Relaxed structures: amorphous Nb45Ti31Al24 oxide

A learned potential made each cell by melting and quenching, and DFT then relaxed it at 0 K.

A cell of the glass, with its volume free (Al8Nb14O67Ti10), relaxed in r2SCAN+rVV10:
99
Lattice="10.7126 0 0 0 10.7126 0 0 0 10.7126" pbc="T T T"
O 4.823 2.367 0.116
O 10.273 5.709 0.188
O 7.053 0.412 0.309
Ti 9.142 7.122 0.406
Nb 4.8 4.203 0.613
O 9.593 9.009 0.641
Ti 0.603 10.197 0.791
O 1.976 0.937 0.871
O 1.93 5.841 0.851
Ti 5.387 10.21 0.992
O 9.782 0.927 1.112
O 6.681 8.855 1.093
Nb 3.186 7.45 1.214
O 0.535 3.564 1.259
O 4.514 6.181 1.282
O 6.425 4.213 1.375
O 1.56 8.7 1.362
Ti 8.348 10.067 1.489
O 7.887 6.389 1.602
O 4.157 9.071 1.962
O 3.656 3.748 2.14
Nb 9.941 2.49 2.197
Nb 0.65 5.467 2.281
O 10.443 7.081 2.448
Al 6.868 7.655 2.441
O 5.457 0.562 2.455
O 8.048 2.697 2.55
O 9.508 4.596 2.634
Nb 7.571 4.76 2.91
O 8.31 8.686 2.892
O 0.081 10.103 2.858
O 8.069 0.271 3.081
O 2.2 6.79 3.11
Al 6.814 1.533 3.296
O 6.264 6.224 3.392
Nb 0.797 8.544 3.384
Ti 4.125 2.923 3.645
O 5.907 3.035 3.653
O 3.414 1.194 3.781
O 5.931 8.783 3.778
O 10.604 2.269 3.892
O 1.233 4.641 3.907
Nb 4.115 10.16 3.851
O 2.515 9.304 4.003
Al 2.795 5.857 4.547
Ti 7.687 9.546 4.474
O 3.62 4.262 4.821
O 7.847 4.633 4.767
O 7.982 7.277 4.845
O 6.564 0.603 4.852
O 4.237 6.883 4.958
O 0.119 8.221 5.042
Ti 5.925 7.292 5.067
Ti 0.294 3.546 5.317
O 9.068 10.107 5.544
O 4.435 10.132 5.695
O 10.241 5.169 5.831
O 1.913 6.237 6.012
O 4.524 2.095 6.092
Nb 8.565 5.917 6.102
O 6.731 8.879 6.221
O 1.686 3.118 6.269
Al 3.405 3.417 6.384
Al 9.29 0.86 6.543
O 9.662 2.588 6.521
Al 10.246 8.993 6.508
Nb 5.64 0.662 6.585
O 6.429 6.229 6.667
O 7.59 0.993 7.109
O 9.014 7.759 7.134
O 10.703 0.01 7.164
O 4.035 4.589 7.48
Ti 1.981 7.075 7.51
O 0.886 8.509 7.594
O 8.307 4.876 7.679
O 3.822 7.294 7.783
O 3.058 9.745 7.903
Al 9.188 3.43 8.055
Nb 5.153 5.924 8.062
Nb 7.478 8.516 8.137
O 5.851 10.057 8.21
Al 1.386 10.331 8.192
O 5.595 1.732 8.388
O 2.264 1.239 8.677
O 1.542 5.883 8.828
Ti 4.308 9.032 8.844
O 5.9 7.701 8.9
O 8.267 10.016 8.855
O 10.676 3.623 8.962
Nb 7.13 1.017 9.144
O 8.321 2.401 9.205
O 8.32 7.364 9.597
O 5.397 5.077 9.684
O 0.777 10.054 9.805
Nb 1.036 4.602 10.044
O 2.675 3.569 10.209
O 3.439 8.019 10.214
Nb 3.063 1.595 10.265
O 4.265 10.532 10.265

A cell of the glass, with its volume free (Al7Nb15O68Ti10), relaxed in r2SCAN+rVV10:
100
Lattice="11.0109 0 0 0 11.0109 0 0 0 11.0109" pbc="T T T"
Nb 7.201 3.673 0.239
O 0.078 1.796 0.261
Al 4.941 6.849 0.346
O 8.06 10.413 0.449
O 6.022 8.336 0.461
O 3.46 9.074 0.508
O 6.963 1.7 0.852
O 8.498 4.847 0.988
O 8.815 8.241 0.988
Nb 4.977 1.761 1.196
O 5.235 10.894 1.543
O 1.596 0.459 1.629
O 0.773 8.087 1.736
Nb 1.965 9.551 1.717
O 4.457 7.006 2.003
Al 8.7 9.678 2.075
O 6.139 3.399 2.19
Nb 5.296 9.11 2.174
Nb 10.887 1.468 2.29
O 9.751 0.075 2.395
O 9.87 3.031 2.529
Ti 9.248 4.759 2.619
O 4.008 2.187 2.697
O 3.558 9.391 2.994
O 7.131 9.673 2.977
O 10.521 5.993 3.194
Nb 0.052 7.747 3.522
O 9.453 8.658 3.469
O 7.807 4.959 3.594
O 1.155 9.671 3.58
Ti 5.287 3.176 3.73
O 4.202 4.763 3.811
O 2.314 7.104 3.767
O 5.725 7.969 3.764
O 0.786 1.707 3.881
Nb 4.127 6.612 3.897
O 5.694 1.548 4.604
Nb 7.416 8.728 4.836
Nb 2.407 9.119 4.978
O 8.093 7.069 5.217
O 3.437 10.66 5.342
O 6.354 3.746 5.396
Ti 7.743 5.23 5.44
O 0.577 7.994 5.397
O 3.858 8.001 5.403
Al 0.707 1.791 5.597
O 5.379 6.114 5.669
O 9.374 4.547 5.798
O 8.45 9.891 5.768
O 10.497 0.743 6.22
Ti 6.257 1.659 6.336
O 6.121 8.83 6.296
O 0.698 3.367 6.4
O 2.097 1.373 6.558
O 3.457 3.904 6.576
Ti 5.14 4.476 6.728
O 7.884 1.216 6.76
Al 4.924 7.467 6.765
O 1.919 9.476 6.815
O 5.361 0.129 7.147
Ti 9.277 10.987 7.145
Nb 10.591 4.711 7.293
O 7.298 5.377 7.27
Nb 3.361 11 7.261
O 3.37 6.747 7.386
Ti 0.412 8.226 7.394
O 10.544 6.572 7.454
O 5.691 2.896 7.659
Ti 2.242 2.971 7.743
O 10.21 9.392 7.784
Al 5.953 9.533 8.006
O 1.403 4.855 8.223
O 3.59 1.622 8.293
O 5.891 7.62 8.351
O 4.141 9.403 8.41
O 5.007 5.248 8.455
O 9.929 3.784 8.698
Nb 3.053 5.69 8.815
O 9.348 0.8 8.974
Nb 6.866 5.983 8.999
O 1.519 7.852 8.952
O 2.198 10.711 8.97
O 0.974 2.035 9.087
O 7.313 9.921 9.093
Al 4.798 2.576 9.215
O 3.295 3.745 9.232
O 7.327 4.112 9.464
O 5.98 1.172 9.602
Al 10.218 2.283 9.645
O 8.209 7.167 9.562
Ti 2.678 8.993 9.715
Nb 7.675 0.729 10.166
O 3.544 6.804 10.281
Nb 1.695 0.84 10.519
O 8.689 2.426 10.614
Ti 7.766 8.585 10.646
O 5.199 3.227 10.859
O 6.157 5.716 10.891
O 1.25 9.897 10.865
O 3.389 1.408 10.985

A cell of the glass, with its volume free (Al8Nb14O67Ti10), relaxed in r2SCAN+rVV10:
99
Lattice="10.8726 0 0 0 10.8726 0 0 0 10.8726" pbc="T T T"
O 2.35 9.57 0.157
O 9.019 4.045 0.277
Nb 2.087 5.619 0.284
O 7.655 9.107 0.407
O 4.904 9.826 0.393
Ti 2.283 2.293 0.508
Al 0.855 8.679 0.528
O 6.615 1.032 0.941
O 3.614 1.187 1.132
O 0.669 1.854 1.141
Nb 5.377 2.363 1.058
O 2.804 3.885 1.082
O 7.778 6.445 1.092
O 6.361 3.894 1.224
O 0.964 6.999 1.316
Ti 10.401 3.279 1.364
Al 7.873 4.708 1.411
O 3.588 6.271 1.36
Nb 6.678 10.047 1.658
Al 3.535 10.273 1.67
O 8.937 2.317 2.12
O 0.391 9.362 2.064
O 3.381 8.663 2.383
O 6.088 8.126 2.466
Nb 4.366 7.196 2.745
O 10.796 4.251 2.774
O 8.019 10.481 2.787
O 5.045 10.682 2.798
O 9.128 7.781 2.947
Ti 0.028 7.626 3.034
O 2.521 0.075 3.103
O 4.878 2.631 3.163
O 8.271 5.059 3.155
Nb 7.492 6.811 3.244
O 5.627 5.655 3.274
Al 0.902 10.346 3.43
Nb 8.869 1.293 3.668
Ti 4.071 1.028 3.86
O 10.495 0.475 3.985
Al 5.194 4.162 4.166
O 0.021 6.455 4.421
O 0.647 8.877 4.448
O 3.615 7.155 4.522
O 7.257 1.348 4.601
O 9.454 2.819 4.709
Nb 10.155 4.529 4.7
O 7.146 7.283 4.936
O 2.753 1.709 5.016
O 3.626 4.313 4.96
O 4.822 0.429 5.514
O 6.344 4.023 5.482
O 0.855 4.048 5.562
Al 6.541 0.606 5.981
Ti 2.549 3.371 5.955
O 8.84 5.081 5.969
Ti 0.11 8.079 6.06
O 9.214 7.729 6.229
Nb 3.586 7.89 6.222
O 2.728 9.624 6.184
O 7.324 9.922 6.182
O 5.282 8.375 6.57
O 1.569 7.146 6.692
Nb 3.168 0.517 6.81
Ti 7.239 4.682 6.843
Nb 7.481 8.205 6.778
O 1.532 1.352 7.155
O 4.011 2.321 7.186
O 9.533 0.646 7.292
O 6.856 1.512 7.443
O 3.696 6.332 7.374
O 10.852 9.226 7.445
O 6.698 6.396 7.46
O 2.51 4.196 7.699
Al 1.851 5.86 7.904
O 0.157 5.247 8.092
O 8.273 3.777 8.248
O 5.522 4.358 8.164
Nb 8.506 1.668 8.323
O 3.756 10.798 8.485
O 8.124 8.622 8.565
Al 0.875 1.672 8.743
Ti 4.011 3.359 8.683
Nb 5.052 6.179 8.805
O 10.305 2.612 9.013
Nb 9.918 9.92 8.963
O 4.103 8.007 9.102
Nb 9.842 4.594 9.28
O 0.458 0.128 9.449
O 2.295 2.348 9.56
O 8.976 6.213 9.564
O 1.814 6.546 9.598
O 8.568 0.367 9.662
O 3.844 5.118 9.832
Ti 3.811 9.543 9.861
O 6.222 6.95 10.034
O 4.881 2.565 10.16
O 10.35 8.661 10.301
Ti 7.9 7.475 10.394
O 0.54 4.451 10.79

A cell of the glass, with its volume free (Al8Nb14O67Ti10), relaxed in r2SCAN+rVV10:
99
Lattice="10.7896 0 0 0 10.7896 0 0 0 10.7896" pbc="T T T"
O 3.866 6.128 0.051
O 10.717 7.641 0.058
Nb 3.751 10.086 0.063
O 8.106 0.808 0.49
Al 6.35 0.326 0.728
O 9.463 5.431 0.829
Al 1.207 8.734 0.83
O 0.025 10.11 0.761
O 10.152 1.996 1.108
Nb 7.535 5.65 1.066
O 4.491 0.554 1.193
O 2.036 2.173 1.36
O 7.697 3.733 1.451
Nb 0.346 5.976 1.524
O 1.979 7.2 1.533
O 6.42 9.535 1.458
O 2.439 9.843 1.682
O 7.997 7.42 1.832
O 5.799 6.299 1.93
O 6.493 1.507 2.025
Ti 3.861 6.645 2.02
Nb 8.399 2.155 2.098
Ti 0.645 2.56 2.395
O 0.917 4.432 2.369
Ti 6.35 8.196 2.54
O 4.397 8.186 2.69
O 4.338 3.213 2.876
O 10.442 7.073 2.86
Al 2.434 10.646 3.233
O 8.713 0.455 3.298
O 1.014 0.956 3.425
Ti 5.32 1.759 3.413
O 9.651 3.005 3.423
O 8.161 5.474 3.356
O 3.275 5.592 3.423
Al 8.785 7.224 3.462
O 3.87 0.622 3.915
O 7.281 2.581 3.927
O 7.511 8.486 3.997
Nb 3.364 3.955 4.318
O 1.802 2.986 4.523
O 6.171 0.424 4.68
Nb 8.329 4.154 4.664
O 1.919 10.033 4.883
Nb 8.08 0.791 4.961
O 4.836 2.654 5.232
O 9.079 7.129 5.232
Ti 1.202 1.181 5.329
O 10.246 0.822 5.74
O 6.851 4.577 5.662
O 9.746 4.731 5.828
Ti 4.584 0.515 5.922
O 6.287 7.294 5.914
O 0.709 7.708 5.873
O 3.899 4.792 6.032
O 3.493 7.389 5.992
Ti 7.744 8.259 6.051
O 8.383 2.385 6.169
O 8.081 10.155 6.171
Al 5.424 3.9 6.371
Nb 2.182 8.769 6.383
O 2.916 1.205 6.525
Nb 10.33 6.392 6.598
O 4.19 9.607 6.551
O 1.275 5.356 6.933
O 0.869 2.227 7.016
Al 5.087 8.01 6.962
Al 3.032 6.013 7.126
O 5.774 0.927 7.222
Nb 9.708 1.961 7.522
O 9.053 7.735 7.513
O 1.617 10.108 7.614
O 6.489 8.97 7.736
O 5.501 3.831 8.082
O 2.236 7.518 8.079
Ti 1.874 1.074 8.171
O 4.622 6.763 8.213
Ti 6.814 10.679 8.291
O 10.049 3.466 8.507
O 8.415 0.974 8.555
O 2.976 4.965 8.638
O 10.339 6.027 8.56
Nb 1.018 4.508 8.824
O 0.074 0.839 8.978
O 1.796 2.753 9.329
Nb 9.353 7.554 9.51
Nb 4.805 4.66 9.583
Ti 3.384 7.419 9.583
O 3.046 0.701 9.712
O 9.026 9.456 9.667
O 5.889 0.098 9.824
O 7.854 6.879 10.159
O 4.687 8.621 10.151
O 2.27 8.903 10.21
Nb 9.747 0.252 10.439
O 6.396 5.018 10.447
O 1.098 5.169 10.479
O 4.276 3.229 10.576
Al 2.866 2.251 10.66

A cell of the glass, with its volume free (Al7Nb15O68Ti10), relaxed in r2SCAN+rVV10:
100
Lattice="10.8531 0 0 0 10.8531 0 0 0 10.8531" pbc="T T T"
Nb 2.893 6.472 0.024
Al 1.819 0.067 0.267
Nb 6.895 10.115 0.263
O 0.996 7.384 0.448
O 8.812 9.982 0.374
Nb 6.469 2.54 0.576
O 2.066 1.674 0.693
O 0.047 4.015 0.728
O 3.527 8.004 0.801
Nb 10.698 8.764 0.79
O 6.515 8.431 0.974
O 7.742 5.87 1.176
Ti 9.099 4.647 1.273
O 10.174 1.405 1.405
Al 0.766 2.517 1.376
O 6.24 0.549 1.475
O 8.233 3.069 1.545
O 2.757 5.493 1.631
O 1.586 9.753 1.598
O 5.579 3.391 1.952
Ti 6.711 6.992 2.083
Al 2.978 8.89 2.232
O 5.071 6.356 2.476
O 9.989 8.466 2.454
O 4.347 9.806 2.796
Ti 8.973 1.537 2.874
O 1.406 3.241 2.856
O 9.837 5.078 2.895
O 7.313 9.831 3.283
Nb 3.46 5.858 3.39
Nb 5.658 0.056 3.459
O 4.488 1.66 3.5
O 2.488 7.757 3.496
O 7.13 1.734 3.617
O 7.706 7.32 3.614
O 9.71 10.801 3.564
Ti 6.055 3.267 3.736
O 1.822 0.73 3.812
O 7.252 4.617 3.798
O 9.906 2.56 3.897
O 3.856 4.127 3.93
Al 0.298 4.228 3.916
Ti 8.794 9.027 3.927
Nb 2.745 2.309 4.087
O 1.463 5.614 4.136
Al 0.373 0.065 4.466
Ti 8.605 5.717 4.515
O 9.936 7.168 4.767
Nb 0.949 7.426 4.836
O 4.55 6.649 4.952
O 0.645 9.296 5.007
O 5.562 10.606 5.245
O 1.112 3.113 5.265
O 9.852 4.552 5.37
O 5.799 3.267 5.626
O 8.804 9.599 5.686
O 3.32 2.086 5.854
O 10.715 0.786 6.026
O 7.587 6.072 6.026
Nb 10.261 2.759 6.132
Nb 5.848 6.752 6.251
O 8.398 2.206 6.414
O 1.549 7.129 6.512
O 6.096 8.461 6.889
Al 5.535 10.093 6.885
Nb 6.677 2.62 7.075
Nb 10.03 9.972 7.13
O 2.484 4.691 7.306
Ti 3.138 3.055 7.384
O 5.052 5.743 7.555
O 3.908 10.044 7.569
O 5.981 0.786 7.673
O 10.781 3.336 7.771
O 9.469 8.199 7.766
O 0.984 9.687 7.78
O 7.139 4.098 7.992
Al 1.683 6.096 7.989
O 4.808 2.86 8.166
O 10.741 5.874 8.318
O 9.286 0.087 8.451
O 2.668 1.672 8.516
Ti 2.551 9.256 8.496
Nb 9.113 6.808 8.935
O 2.517 7.441 8.931
Nb 4.384 0.938 9.007
O 7.208 6.622 9.027
Ti 5.976 5.3 9.119
Nb 0.026 4.16 9.595
O 5.767 10.194 9.683
O 1.715 5.053 9.751
O 10.541 2.23 9.855
O 3.006 10.361 9.924
O 9.22 4.957 10.061
O 4.517 5.824 10.168
Ti 9.589 0.788 10.323
O 6.465 3.955 10.335
O 7.768 1.29 10.426
O 9.471 7.685 10.449
O 0.267 10.349 10.443
O 4.86 1.755 10.542

A cell of the glass, with its volume free (Al8Nb14O67Ti10), relaxed in r2SCAN+rVV10:
99
Lattice="10.6403 0 0 0 10.6403 0 0 0 10.6403" pbc="T T T"
O 4.804 5.899 0.036
O 1.927 2.215 0.138
Nb 6.278 2.604 0.118
O 2.627 7.424 0.237
O 7.022 7.503 0.539
O 7.892 1.899 0.628
O 5.475 0.634 0.844
O 10.177 7.282 0.765
Ti 3.575 1.159 0.92
Nb 1.527 3.98 0.902
Nb 6.244 9.452 0.886
Nb 6.683 5.784 1.055
O 4.633 8.496 1.164
O 9.908 0.087 1.294
Nb 0.154 9.136 1.325
O 8.485 5.383 1.544
Ti 3.752 6.647 1.502
O 6.16 3.711 1.777
O 2.817 5.049 1.79
O 0.456 3.342 2.274
O 1.719 9.255 2.276
O 7.296 9.576 2.352
O 5.527 6.389 2.509
O 3.242 1.361 2.598
Nb 9.613 6.464 2.642
O 9.727 8.49 2.851
O 0.801 6.293 3.08
Al 6.718 3.022 3.321
O 8.429 2.629 3.353
O 3.392 7.151 3.447
O 5.692 1.663 3.715
O 8.024 7.058 3.681
O 4.14 9.701 3.715
Al 8.154 8.886 3.768
Nb 10.122 2.917 3.947
O 9.423 5.006 4.011
Ti 2.479 9.033 3.953
O 10.497 1.151 4.123
Ti 4.225 0.933 4.316
O 6.631 4.34 4.447
Ti 2.067 5.961 4.438
Nb 5.238 7.565 4.365
O 1.384 4.159 4.597
O 6.532 8.967 4.64
O 1.694 10.246 4.932
O 3.922 4.919 5.134
Ti 8.163 5.721 5.192
O 1.71 7.672 5.16
O 9.084 9.459 5.18
O 3.182 2.177 5.338
Al 10.602 10.437 5.271
O 6.218 6.409 5.442
O 4.422 8.195 5.88
O 4.909 0.213 5.977
O 9.897 3.025 5.955
Ti 2.563 3.701 5.965
Nb 5.587 4.522 6.123
O 9.228 6.787 6.115
O 5.922 2.705 6.243
Al 5.937 9.417 6.311
O 1.965 5.71 6.422
O 7.671 4.669 6.668
Al 8.959 8.411 6.694
O 10.252 0.614 6.791
O 0.337 8.863 6.819
O 7.131 8.315 7.146
Nb 1.743 7.422 7.226
Ti 5.584 1.403 7.454
O 1.404 3.314 7.53
Nb 10.324 2.37 7.642
O 3.847 3.865 7.575
O 6.726 10.633 7.569
O 5.778 5.297 7.996
O 3.968 1.274 8.333
O 3.459 6.961 8.343
O 2.319 9.142 8.284
O 9.119 9.18 8.305
Nb 0.326 10.09 8.396
O 1.392 1.142 8.481
Ti 7.786 4.75 8.529
O 9.146 3.48 8.577
O 0.643 6.833 8.552
Al 7.313 9.321 8.636
O 6.429 2.334 8.887
Nb 2.737 2.524 8.903
Ti 4.125 5.384 8.943
O 8.676 6.145 9.107
O 9.737 0.956 9.169
O 5.432 8.994 9.394
O 2.698 4.403 9.7
Nb 3.568 8.712 9.784
Al 10.237 6.342 9.883
O 0.468 9.313 10.085
O 6.874 4.456 10.204
O 7.66 10.01 10.252
O 4.297 2.606 10.53
Al 8.867 0.641 10.633
O 0.255 4.871 10.603
O 3.046 10.29 10.586
